Relaxed structures from a DFT study of a Si dangling bond (backed by one Ge, one O and one Si) near the interface of HfO2/SiO2 on Si0.75Ge0.25(001) strained to Si

They can include metastable forms and reference structures, such as a clean host or a free molecule. Learned potentials proposed many of the starting structures, and made any amorphous part.

A reaction's end (ClGe22H5Hf33O130Si100), relaxed in r2SCAN:
291
Lattice="10.8885 0 0 0 10.8885 0 1.0626 -0.3853 38.1647" pbc="T T T"
O 2.848 2.758 0.077
O 8.317 8.128 0.126
Si 4.052 3.858 0.221
Si 9.48 9.266 0.2
Si 1.599 1.742 0.324
Si 2.003 7.052 0.291
Si 4.077 9.381 0.273
Si 7.209 6.975 0.399
Si 7.506 1.796 0.484
Si 9.148 3.563 0.481
Ge 2.833 0.049 1.533
Si 0.249 8.132 1.495
Si 8.519 0.045 1.632
Si 5.682 2.769 1.604
Si 3.074 5.5 1.635
Ge 5.593 8.174 1.626
Ge 8.308 5.382 1.727
Ge 0.071 2.745 1.76
Si 4.3 1.366 2.929
Ge 1.563 4.2 2.989
Si 9.815 6.78 2.953
Si 1.528 9.513 2.963
Ge 7.026 9.605 2.963
Si 6.923 4.083 3.128
Si 4.342 6.798 3.105
Si 9.772 1.284 3.17
Ge 2.938 2.725 4.348
Ge 8.409 8.149 4.339
Si 5.619 0.032 4.364
Si 8.351 2.705 4.42
Si 0.207 5.495 4.424
Si 2.918 8.191 4.363
Si 5.657 5.463 4.507
Si 0.266 10.832 4.462
Si 6.981 1.357 5.743
Si 1.573 6.839 5.742
Si 1.597 1.355 5.795
Si 4.264 4.094 5.775
Si 9.742 4.085 5.771
Si 7.05 6.82 5.815
Si 4.294 9.539 5.759
Si 9.749 9.507 5.765
Ge 8.364 -0.008 7.123
Si 0.217 2.72 7.148
Ge 5.615 2.703 7.134
Si 2.974 0.03 7.158
Ge 2.911 5.469 7.15
Si 8.418 5.462 7.162
Ge 11.075 8.129 7.156
Si 5.665 8.185 7.156
Si 9.745 1.355 8.513
Si 1.553 4.088 8.537
Ge 7.005 4.105 8.524
Si 4.321 6.809 8.531
Ge 1.581 9.541 8.524
Si 4.3 1.358 8.581
Si 9.732 6.785 8.592
Si 7.019 9.527 8.551
Si 5.7 0.015 9.925
Si 11.047 -0.026 9.884
Ge 8.361 2.683 9.932
Si 2.954 2.78 9.898
Si 11.106 5.429 9.939
Si 5.636 5.455 9.923
Si 8.372 8.177 9.933
Ge 2.972 8.16 9.95
Si 1.563 1.354 11.109
Si 4.321 4.107 11.348
Si 9.707 4.092 11.267
Si 1.574 6.78 11.319
Si 6.983 6.822 11.261
Si 4.387 9.548 11.283
Si 9.713 9.532 11.346
Si 7.011 1.329 11.39
Ge 2.975 0.092 12.508
Ge 11.039 2.595 12.506
Si 2.991 5.517 12.708
Ge 8.329 5.467 12.655
Ge 5.687 8.166 12.743
Si 11.113 8.159 12.669
Si 8.35 -0.037 12.795
Si 5.673 2.726 12.753
Ge 1.579 3.981 13.812
Si 1.672 9.562 13.867
Si 9.724 6.839 14.045
Si 4.306 1.329 14.075
Si 9.766 1.304 14.088
Si 6.996 4.112 14.14
Si 4.241 6.91 14.203
Ge 7.053 9.498 14.333
Si 10.923 5.157 15.081
Si 2.64 2.465 15.243
Si 0.558 0.129 15.274
Si 8.71 2.988 15.323
Si 3.294 8.791 15.38
Si 5.093 10.421 15.39
Si 5.848 5.753 15.453
Si 8.267 7.819 15.636
O 1.595 1.308 15.738
O 9.859 4.106 15.794
O 7.078 6.736 15.907
Cl 1.383 6.166 16.31
O 3.015 3.28 16.593
O 11.199 10.144 16.646
O 8.082 2.284 16.653
H 5.345 -0.031 16.794
O 5.12 5.389 16.866
O 2.583 8.759 16.892
O 8.922 8.084 17.122
H 10.216 1.073 17.685
H 10.565 1.724 17.703
Si 1.294 9.37 17.696
Si 2.54 3.385 18.137
O 6.365 3.506 18.138
Si 7.788 2.737 18.178
O 10.015 5.92 18.178
O 0.988 3.902 18.263
Si 5.252 4.666 18.296
Si 9.802 7.513 18.374
O 11.237 8.262 18.413
O 9.129 3.529 18.672
O 2.696 1.924 18.788
O 3.741 4.287 18.786
Si 10.448 4.493 18.829
O 1.893 10.316 18.862
O 7.457 1.471 19.102
O 5.904 5.597 19.455
Si 2.061 0.786 19.724
O 9.005 7.758 19.797
O 0.588 1.344 20.134
O 6.671 10.065 20.143
Si 7.535 0.542 20.409
O 10.692 4.734 20.398
O 9.137 0.272 20.595
Si 6.358 5.197 20.964
O 2.94 0.559 21.057
Si 10.378 1.051 21.25
O 7.802 4.54 21.243
Si 9.182 7.997 21.395
Hf 5.983 8.803 21.472
O 5.257 4.159 21.591
O 6.36 6.667 21.675
O 7.073 1.207 21.802
O 3.228 5.758 21.829
O 10.347 8.96 21.767
Hf 9.686 4.466 22.007
O 9.998 2.423 22.099
O 4.131 8.232 22.056
O 9.302 6.584 22.245
O 7.837 8.573 22.22
O 2.83 3.139 22.335
O 1.53 7.699 22.32
Si 3.866 4.365 22.355
O 11.015 0.282 22.527
Si 2.993 7.186 22.537
O 5.38 10.277 22.737
Hf 3.131 1.034 22.966
O 11.273 4.819 23.314
Hf 0.674 9.235 23.301
Hf 7.562 6.638 23.497
O 2.567 9.954 23.463
Hf 6.564 0.85 23.693
O 4.89 1.959 23.746
O 1.568 1.814 23.906
O 3.821 4.599 24.013
O 6.45 5.007 23.979
Hf 10.413 1.537 24.146
O 8.839 4.864 24.117
O 8.387 1.978 24.179
O 3.328 7.204 24.212
O 5.863 7.613 24.209
Hf 1.826 3.829 24.338
Hf 4.424 9.19 24.285
O 11.444 7.825 24.831
Hf 10.413 6.03 24.9
O 10.619 10.592 24.91
O 8.713 7.45 24.952
O 6.206 10.147 25.049
Hf 5.022 5.92 25.146
O 3.7 0.34 25.219
Hf 7.481 3.605 25.177
O 10.981 3.08 25.429
O 1.364 5.479 25.634
O 6.56 1.667 25.711
Hf 4.526 2.196 25.887
O 2.7 3.009 26.063
O 5.57 4.009 26.092
Hf 2.142 7.314 26.174
O 3.701 8.772 26.19
O 6.686 6.264 26.485
O 3.745 6.02 26.672
O 8.584 9.763 26.688
O 9.771 5.988 26.774
Hf 6.799 -0.251 26.917
Hf 8.281 7.581 26.947
O 1.438 0.769 27.012
O 1.266 9.114 27.034
Hf 10.503 10.408 26.959
O 7.98 3.75 27.068
Hf 3.003 10.469 27.066
O 9.907 1.444 27.189
Hf 0.925 2.709 27.321
O 4.676 0.881 27.515
O 6.474 8.807 27.715
Hf 6.495 4.908 28.054
O 1.931 6.898 28.235
O 9.959 7.941 28.181
O 7.252 1.124 28.351
O 10.374 3.905 28.364
Hf 8.862 2.486 28.536
O 2.227 3.784 28.481
O 4.89 3.657 28.612
Hf 3.364 5.465 28.654
O 8.006 6.166 28.712
Hf 9.938 5.846 28.912
O 5.21 6.378 29.009
O 2.756 9.714 29.027
O 10.604 10.327 29.041
Hf 0.82 8.503 29.14
Hf 5.585 1.871 29.363
O 0.911 1.86 29.508
Hf 5.752 8.318 29.548
O 7.285 3.46 29.562
O 5.397 10.474 29.82
O 3.716 1.497 30.055
O 11.053 6.928 30.275
O 9.264 1.871 30.432
Hf 2.345 2.959 30.359
O 2.894 5.102 30.541
O 7.37 8.194 30.524
Hf 10.887 0.482 30.747
Hf 3.594 10.352 30.679
O 9.523 4.657 30.895
O 4.388 8.457 31.046
O 0.907 9.351 31.048
O 5.838 2.494 31.395
Hf 7.915 3.232 31.552
O 1.935 0.845 31.76
O 1.041 3.677 31.81
Si 10.561 4.492 32.112
Si 7.696 8.394 32.093
O 3.488 3.368 32.23
O 7.059 4.919 32.224
Hf 11.149 7.857 32.299
O 9.867 0.083 32.436
O 2.377 7.2 32.418
O 9.156 7.834 32.362
O 7.446 9.942 32.463
Hf 2.498 5.172 32.615
Si 4.819 2.589 32.67
O 7.79 1.695 32.787
O 11.218 5.801 32.781
O 6.484 7.58 32.909
O 3.2 9.825 32.858
O 4.25 1.105 33.041
Si 8.392 0.234 33.076
Si 2.737 0.463 33.147
O 4.709 5.931 33.094
Hf 4.039 7.938 33.116
O 9.739 3.572 33.209
Si 6.359 5.927 33.24
O 5.43 3.308 34.002
O 11.187 8.71 34.09
O 1.912 0.768 34.464
O 2.424 5.173 34.577
O 8.246 0.046 34.699
O 7.172 5.826 34.653
Si 9.963 3.419 34.87
O 3.402 7.588 34.974
O 11.492 2.872 35.206
O 8.774 2.489 35.412
O 9.624 4.898 35.412
O 9.247 7.455 35.393
O 3.474 2.533 35.478
Si 5.102 2.785 35.528
Si 10.747 8.122 35.519
Si 1.942 1.952 35.581
Si 8.476 6.046 35.608
Si 2.425 6.425 35.598
Si 7.79 1.222 35.709
O 6.178 1.55 35.663
O 11.807 6.956 35.88
O 5.44 3.78 36.779
O 10.809 9.197 36.767
O 1.85 1.26 37.044
O 2.836 5.847 37.065
O 7.864 5.968 37.111
O 8.115 0.753 37.211
H 5.793 9.566 37.231
H 10.711 3.616 37.329
O 4.025 7.897 37.964

A reaction's end (ClGe22H5Hf33O130Si100), relaxed in HSE06:
291
Lattice="10.8885 0 0 0 10.8885 0 1.0626 -0.3853 38.1647" pbc="T T T"
O 2.844 2.762 0.11
Si 4.049 3.856 0.236
O 8.315 8.137 0.156
Si 9.48 9.268 0.21
Si 1.599 1.743 0.342
Si 2.002 7.067 0.299
Si 4.07 9.395 0.289
Si 7.207 6.985 0.412
Si 7.499 1.801 0.505
Si 9.134 3.565 0.505
Si 0.248 8.14 1.508
Ge 2.831 0.058 1.558
Si 8.518 0.05 1.642
Si 5.677 2.776 1.623
Si 3.073 5.51 1.639
Ge 5.587 8.183 1.638
Ge 8.302 5.39 1.745
Ge 0.065 2.753 1.773
Si 4.297 1.377 2.948
Ge 1.557 4.217 2.995
Si 9.813 6.792 2.965
Si 1.519 9.523 2.979
Ge 7.02 9.618 2.973
Si 6.914 4.093 3.144
Si 4.335 6.805 3.115
Si 9.766 1.291 3.181
Ge 8.404 8.162 4.346
Si 5.615 0.045 4.377
Ge 2.931 2.742 4.356
Si 8.347 2.716 4.427
Si 0.202 5.51 4.435
Si 2.913 8.202 4.37
Si 0.26 -0.043 4.474
Si 5.65 5.476 4.519
Si 1.589 1.373 5.801
Si 6.977 1.372 5.751
Si 4.257 4.11 5.783
Si 9.735 4.099 5.776
Si 7.043 6.835 5.823
Si 1.567 6.858 5.751
Si 9.74 9.523 5.773
Si 4.286 9.552 5.766
Ge 8.356 0.008 7.132
Ge 5.612 2.723 7.138
Si 2.969 0.049 7.158
Si 0.21 2.738 7.153
Ge 2.905 5.488 7.157
Si 8.412 5.478 7.164
Si 5.658 8.201 7.16
Ge 11.07 8.152 7.165
Si 9.738 1.377 8.517
Si 1.542 4.111 8.541
Ge 7 4.127 8.532
Si 4.318 6.826 8.537
Ge 1.57 9.575 8.532
Si 4.294 1.376 8.579
Si 9.724 6.803 8.592
Si 7.007 9.541 8.556
Si 5.691 0.035 9.925
Si 11.035 0.009 9.897
Ge 8.36 2.706 9.939
Si 2.95 2.802 9.887
Si 5.633 5.476 9.932
Si 11.096 5.454 9.941
Ge 2.964 8.185 9.944
Si 8.36 8.188 9.931
Si 1.553 1.404 11.11
Si 4.312 4.121 11.342
Si 9.701 4.122 11.273
Si 1.562 6.816 11.313
Si 6.984 6.834 11.274
Si 4.373 9.57 11.279
Si 9.693 9.55 11.335
Si 7.001 1.349 11.386
Ge 2.955 0.119 12.492
Ge 11.06 2.665 12.525
Si 5.662 2.74 12.748
Si 2.984 5.547 12.682
Ge 8.329 5.479 12.682
Ge 5.686 8.197 12.736
Si 11.09 8.186 12.662
Si 8.336 -0.021 12.782
Ge 1.568 4.087 13.856
Si 1.634 9.606 13.853
Si 9.768 1.325 14.04
Si 4.288 1.341 14.057
Si 9.739 6.857 14.06
Si 6.982 4.106 14.154
Si 4.243 6.913 14.171
Ge 7.037 9.526 14.337
Si 2.645 2.52 15.205
Si 10.916 5.217 15.203
Si 0.547 0.198 15.277
Si 8.715 2.967 15.301
Si 3.253 8.775 15.309
Si 5.844 5.764 15.445
Si 5.049 10.421 15.372
Si 8.256 7.837 15.617
O 1.571 1.395 15.697
O 9.815 4.107 15.756
O 7.067 6.757 15.877
H 0.79 5.816 16.317
O 8.216 2.18 16.644
O 3.054 3.308 16.562
O 11.207 10.309 16.715
H 5.278 -0.042 16.782
O 2.451 8.659 16.776
O 5.125 5.415 16.866
O 8.915 8.078 17.107
Si 1.278 9.386 17.646
O 6.482 3.523 17.966
Si 7.885 2.728 18.131
Si 2.596 3.377 18.108
O 1.085 3.99 18.244
Si 5.333 4.619 18.25
O 10.089 5.945 18.162
Si 9.8 7.523 18.357
O 11.22 8.304 18.373
O 9.232 3.518 18.603
O 2.668 1.891 18.718
O 3.848 4.189 18.77
Si 10.518 4.513 18.807
O 2.071 10.227 18.816
O 7.501 1.549 19.135
Cl 4.496 8.191 19.119
H 3.598 9.152 19.142
O 5.985 5.504 19.436
Si 2.09 0.748 19.677
O 9.023 7.761 19.78
O 0.572 1.199 20.023
O 6.686 10.142 20.148
Si 7.548 0.594 20.426
O 10.706 4.726 20.381
O 9.134 0.272 20.622
O 2.953 0.557 21.014
Si 6.364 5.157 20.974
Si 10.411 1.022 21.219
O 7.805 4.516 21.274
Si 9.159 7.985 21.385
Hf 5.93 8.793 21.362
O 5.249 4.135 21.588
O 6.317 6.635 21.657
O 7.08 1.267 21.806
O 10.309 8.942 21.815
O 3.245 5.759 21.851
Hf 9.701 4.46 21.999
O 10.064 2.411 22.052
O 7.782 8.533 22.147
O 9.284 6.567 22.219
O 4.158 8.231 22.211
O 2.825 3.137 22.324
O 1.555 7.71 22.311
Si 3.867 4.352 22.361
O 11.071 0.275 22.493
Si 2.997 7.168 22.587
O 5.393 10.267 22.7
Hf 3.126 1.018 22.952
O 11.268 4.809 23.316
Hf 0.682 9.227 23.306
Hf 7.538 6.624 23.474
O 2.569 9.96 23.458
Hf 6.559 0.839 23.667
O 4.872 1.933 23.729
O 1.583 1.815 23.901
O 3.827 4.571 24.017
O 6.455 4.989 23.992
Hf 10.432 1.534 24.115
O 8.841 4.851 24.099
O 8.406 1.973 24.165
Hf 1.827 3.824 24.35
O 3.308 7.159 24.252
O 5.866 7.57 24.259
Hf 4.453 9.164 24.262
O 11.443 7.813 24.827
Hf 10.401 6.022 24.895
O 8.699 7.418 24.938
O 10.624 10.599 24.892
O 6.216 10.135 25.029
O 3.703 0.331 25.221
Hf 7.492 3.591 25.177
Hf 5.026 5.887 25.173
O 10.988 3.053 25.424
O 1.348 5.467 25.636
O 6.56 1.659 25.673
Hf 4.522 2.176 25.866
O 2.7 2.999 26.065
O 5.575 3.986 26.103
Hf 2.143 7.299 26.178
O 3.69 8.765 26.172
O 6.684 6.243 26.51
O 3.738 6.004 26.688
O 8.596 9.747 26.676
O 9.757 5.978 26.769
Hf 6.814 -0.261 26.896
Hf 8.282 7.56 26.941
O 1.444 0.756 27.014
O 1.266 9.103 27.034
Hf 10.514 10.409 26.95
O 7.972 3.731 27.076
Hf 3.01 10.454 27.059
O 9.919 1.437 27.204
Hf 0.927 2.695 27.326
O 4.681 0.881 27.504
O 6.486 8.813 27.717
Hf 6.5 4.896 28.072
O 1.933 6.887 28.241
O 9.963 7.913 28.179
O 7.247 1.117 28.333
O 10.372 3.894 28.364
Hf 8.86 2.475 28.539
O 2.226 3.771 28.491
O 4.895 3.662 28.643
Hf 3.368 5.453 28.665
O 8.013 6.153 28.72
Hf 9.943 5.84 28.908
O 5.208 6.381 29.018
O 2.762 9.701 29.026
O 10.608 10.31 29.03
Hf 0.82 8.492 29.135
Hf 5.584 1.855 29.362
O 0.912 1.848 29.522
Hf 5.759 8.322 29.55
O 7.287 3.438 29.573
O 5.391 10.471 29.815
O 3.718 1.489 30.061
O 11.049 6.921 30.275
O 9.255 1.846 30.43
Hf 2.347 2.951 30.368
O 2.882 5.085 30.549
O 7.371 8.211 30.533
Hf 10.882 0.465 30.742
Hf 3.591 10.347 30.68
O 9.534 4.622 30.92
O 0.9 9.339 31.043
O 4.402 8.465 31.055
O 5.847 2.469 31.408
Hf 7.92 3.216 31.56
O 1.938 0.826 31.765
O 1.056 3.662 31.832
Si 10.576 4.472 32.133
Si 7.708 8.392 32.099
O 3.504 3.365 32.228
O 7.067 4.899 32.248
Hf 11.155 7.843 32.299
O 9.875 0.075 32.44
O 2.392 7.191 32.423
O 9.166 7.828 32.358
O 7.461 9.933 32.493
Hf 2.509 5.165 32.623
Si 4.824 2.575 32.676
O 7.812 1.686 32.801
O 11.235 5.79 32.777
O 6.503 7.569 32.91
O 3.206 9.82 32.862
O 4.244 1.099 33.048
Si 8.409 0.227 33.092
O 4.729 5.933 33.108
Hf 4.052 7.933 33.118
Si 2.737 0.453 33.153
O 9.77 3.564 33.244
Si 6.376 5.921 33.252
O 5.425 3.288 34.013
O 11.184 8.692 34.094
O 1.916 0.765 34.47
O 2.437 5.184 34.586
O 8.265 0.046 34.716
O 7.188 5.829 34.664
Si 9.982 3.411 34.9
O 3.419 7.594 34.978
O 11.507 2.863 35.245
O 8.795 2.478 35.436
O 9.626 4.886 35.443
O 9.264 7.442 35.412
O 3.485 2.51 35.5
Si 5.108 2.767 35.539
Si 10.758 8.117 35.528
Si 1.953 1.934 35.6
Si 8.486 6.04 35.626
Si 2.444 6.435 35.602
Si 7.805 1.218 35.724
O 6.195 1.544 35.67
O 11.828 6.966 35.892
O 5.441 3.757 36.794
O 10.811 9.188 36.78
O 1.866 1.239 37.059
O 2.85 5.866 37.073
O 7.867 5.978 37.125
O 8.112 0.762 37.233
H 5.785 9.585 37.25
H 10.69 3.614 37.351
O 4.013 7.921 37.985

A reaction's end (ClGe22H5Hf33O130Si100), relaxed in HSE06:
291
Lattice="10.8885 0 0 0 10.8885 0 1.0626 -0.3853 38.1647" pbc="T T T"
O 2.849 2.748 0.103
Si 4.05 3.846 0.236
O 8.319 8.124 0.153
Si 9.482 9.258 0.214
Si 1.602 1.732 0.338
Si 2.003 7.053 0.298
Si 4.074 9.38 0.286
Si 7.209 6.974 0.412
Si 7.5 1.789 0.503
Si 9.137 3.551 0.503
Si 0.25 8.127 1.506
Ge 2.833 0.043 1.552
Si 8.517 0.037 1.641
Si 5.678 2.763 1.621
Si 3.072 5.496 1.638
Ge 5.588 8.169 1.637
Ge 8.304 5.376 1.741
Ge 0.067 2.736 1.77
Si 4.3 1.361 2.943
Ge 1.56 4.198 2.992
Si 9.816 6.775 2.96
Si 1.524 9.507 2.975
Ge 7.023 9.601 2.971
Si 6.917 4.078 3.14
Si 4.338 6.789 3.113
Si 9.769 1.275 3.179
Ge 8.407 8.143 4.342
Si 5.617 0.027 4.372
Ge 2.933 2.722 4.352
Si 8.35 2.699 4.423
Si 0.204 5.49 4.428
Si 2.917 8.185 4.367
Si 5.653 5.458 4.516
Si 0.263 10.826 4.47
Si 6.979 1.353 5.744
Si 1.57 6.834 5.742
Si 1.593 1.351 5.798
Si 4.26 4.09 5.778
Si 9.739 4.08 5.772
Si 7.047 6.816 5.819
Si 4.291 9.534 5.762
Si 9.746 9.501 5.767
Ge 8.361 -0.011 7.122
Si 0.214 2.716 7.147
Ge 5.612 2.699 7.133
Ge 2.907 5.466 7.15
Si 2.973 0.027 7.156
Si 8.416 5.457 7.16
Ge 11.072 8.123 7.155
Si 5.663 8.181 7.155
Si 9.743 1.352 8.509
Si 1.548 4.085 8.535
Ge 7.002 4.102 8.521
Si 4.32 6.806 8.527
Ge 1.578 9.539 8.52
Si 7.016 9.524 8.548
Si 4.297 1.354 8.58
Si 9.729 6.78 8.591
Si 5.698 0.011 9.92
Si 11.043 -0.03 9.877
Ge 8.359 2.679 9.928
Si 2.951 2.778 9.891
Si 11.104 5.425 9.933
Si 5.632 5.452 9.915
Ge 2.971 8.158 9.945
Si 8.369 8.174 9.925
Si 1.56 1.351 11.095
Si 6.977 6.821 11.246
Si 4.318 4.104 11.338
Si 9.706 4.09 11.258
Si 1.572 6.778 11.31
Si 4.386 9.545 11.277
Si 9.709 9.531 11.335
Si 7.007 1.325 11.385
Ge 2.973 0.092 12.495
Ge 11.036 2.589 12.492
Ge 8.325 5.468 12.638
Si 5.669 2.723 12.741
Si 2.993 5.519 12.694
Ge 5.687 8.162 12.733
Si 11.109 8.158 12.654
Si 8.348 -0.04 12.784
Ge 1.581 3.98 13.79
Si 1.668 9.559 13.85
Si 9.717 6.842 14.026
Si 4.303 1.327 14.062
Si 9.762 1.301 14.075
Si 6.993 4.113 14.12
Si 4.241 6.906 14.193
Ge 7.052 9.494 14.32
Si 10.916 5.157 15.049
Si 2.637 2.465 15.227
Si 0.558 0.128 15.256
Si 8.705 2.99 15.302
Si 5.854 5.751 15.441
Si 3.292 8.787 15.356
Si 5.088 10.416 15.367
Si 8.267 7.817 15.626
O 1.59 1.311 15.705
O 9.851 4.11 15.757
O 7.08 6.734 15.888
Cl 1.369 6.165 16.275
O 8.077 2.296 16.634
O 3.004 3.271 16.581
O 11.212 10.153 16.632
H 5.338 -0.042 16.771
O 5.139 5.376 16.854
O 2.586 8.758 16.869
O 8.926 8.077 17.109
H 10.191 1.051 17.666
H 10.525 1.711 17.683
Si 1.306 9.375 17.676
Si 2.537 3.387 18.124
O 6.368 3.497 18.14
Si 7.795 2.739 18.163
O 10.03 5.93 18.179
O 0.992 3.914 18.257
Si 5.259 4.657 18.285
Si 9.812 7.521 18.363
O 11.245 8.272 18.39
O 9.131 3.542 18.644
O 2.681 1.931 18.783
O 3.746 4.281 18.763
Si 10.451 4.499 18.82
O 1.914 10.314 18.841
O 7.481 1.472 19.09
O 5.902 5.585 19.45
Si 2.058 0.782 19.71
O 9.026 7.774 19.788
O 0.576 1.311 20.118
O 6.664 10.075 20.131
Si 7.53 0.547 20.4
O 10.679 4.719 20.39
O 9.126 0.268 20.608
O 2.933 0.571 21.044
Si 6.349 5.197 20.962
Si 10.375 1.042 21.245
O 7.789 4.544 21.252
Si 9.183 7.994 21.388
Hf 5.979 8.803 21.453
O 5.245 4.171 21.593
O 6.347 6.668 21.665
O 7.059 1.212 21.787
O 3.221 5.77 21.839
O 10.336 8.951 21.796
Hf 9.678 4.465 22.003
O 10.002 2.418 22.09
O 4.136 8.238 22.057
O 9.292 6.578 22.23
O 7.83 8.56 22.198
O 2.827 3.155 22.342
O 1.538 7.717 22.322
Si 3.86 4.379 22.361
O 11.014 0.282 22.524
Si 2.997 7.199 22.542
O 5.402 10.263 22.737
Hf 3.117 1.043 22.953
O 11.254 4.813 23.318
Hf 0.68 9.243 23.307
Hf 7.555 6.639 23.486
O 2.577 9.966 23.457
Hf 6.562 0.855 23.68
O 4.876 1.944 23.736
O 1.561 1.827 23.892
O 3.819 4.609 24.015
O 6.448 5.014 23.989
Hf 10.414 1.548 24.135
O 8.831 4.87 24.111
O 8.383 1.987 24.173
O 3.33 7.217 24.213
O 5.862 7.611 24.216
Hf 1.821 3.837 24.342
Hf 4.429 9.197 24.286
O 11.442 7.832 24.833
Hf 10.405 6.037 24.895
O 8.707 7.441 24.946
O 10.624 10.612 24.912
O 6.205 10.161 25.052
O 3.695 0.341 25.231
Hf 7.476 3.612 25.182
Hf 5.023 5.922 25.156
O 10.985 3.075 25.431
O 1.357 5.49 25.623
O 6.553 1.68 25.691
Hf 4.52 2.192 25.873
O 2.695 3.011 26.057
O 5.565 4.012 26.097
Hf 2.14 7.32 26.176
O 3.693 8.78 26.188
O 6.682 6.267 26.495
O 3.737 6.029 26.675
O 8.591 9.766 26.687
O 9.767 5.996 26.771
Hf 6.808 -0.244 26.914
Hf 8.284 7.58 26.945
O 1.442 0.773 27.024
O 1.267 9.121 27.041
Hf 10.51 10.423 26.96
O 7.969 3.753 27.075
Hf 3.004 10.472 27.076
O 9.914 1.454 27.204
Hf 0.924 2.711 27.326
O 4.677 0.897 27.512
O 6.487 8.822 27.722
Hf 6.496 4.917 28.063
O 1.928 6.9 28.233
O 9.962 7.934 28.183
O 7.247 1.137 28.343
O 10.371 3.912 28.365
Hf 8.859 2.495 28.542
O 2.228 3.784 28.484
O 4.895 3.677 28.633
Hf 3.364 5.468 28.656
O 8.01 6.173 28.712
Hf 9.942 5.856 28.909
O 5.203 6.394 29.01
O 2.76 9.715 29.037
O 10.608 10.325 29.038
Hf 0.819 8.507 29.141
Hf 5.584 1.878 29.364
O 0.91 1.866 29.524
O 7.286 3.461 29.573
Hf 5.758 8.332 29.553
O 5.394 10.48 29.812
O 3.719 1.503 30.061
O 11.051 6.932 30.274
O 9.255 1.865 30.43
Hf 2.347 2.966 30.365
O 2.884 5.1 30.54
O 7.37 8.212 30.536
Hf 10.883 0.481 30.747
Hf 3.599 10.361 30.686
O 9.533 4.639 30.919
O 0.893 9.351 31.048
O 4.403 8.477 31.058
O 5.846 2.486 31.406
Hf 7.919 3.231 31.561
O 1.938 0.837 31.764
O 1.056 3.678 31.826
Si 10.575 4.484 32.131
Si 7.706 8.402 32.101
O 3.503 3.379 32.224
O 7.066 4.914 32.246
Hf 11.153 7.855 32.304
O 9.872 0.09 32.44
O 2.391 7.204 32.423
O 9.164 7.841 32.361
O 7.458 9.945 32.483
Hf 2.509 5.178 32.619
Si 4.822 2.589 32.675
O 7.807 1.698 32.798
O 11.234 5.801 32.777
O 6.501 7.582 32.916
O 3.207 9.831 32.862
O 4.243 1.11 33.039
Si 8.404 0.239 33.088
O 4.728 5.945 33.105
Hf 4.05 7.944 33.124
Si 2.736 0.464 33.152
O 9.769 3.571 33.239
Si 6.375 5.933 33.253
O 5.423 3.298 34.013
O 11.183 8.7 34.099
O 1.914 0.772 34.467
O 2.437 5.188 34.579
O 8.26 0.051 34.71
O 7.185 5.835 34.664
Si 9.98 3.415 34.897
O 3.416 7.596 34.98
O 11.506 2.868 35.241
O 8.794 2.48 35.43
O 9.625 4.889 35.438
O 9.263 7.444 35.411
O 3.483 2.515 35.496
Si 5.107 2.772 35.539
Si 10.756 8.118 35.531
Si 1.952 1.939 35.599
Si 8.484 6.043 35.626
Si 2.442 6.435 35.601
Si 7.803 1.221 35.721
O 6.193 1.548 35.665
O 11.826 6.964 35.887
O 5.441 3.757 36.795
O 10.812 9.185 36.784
O 1.867 1.238 37.054
O 2.847 5.858 37.069
O 7.866 5.973 37.123
O 8.111 0.759 37.226
H 5.79 9.567 37.245
H 10.69 3.598 37.347
O 4.017 7.904 37.982
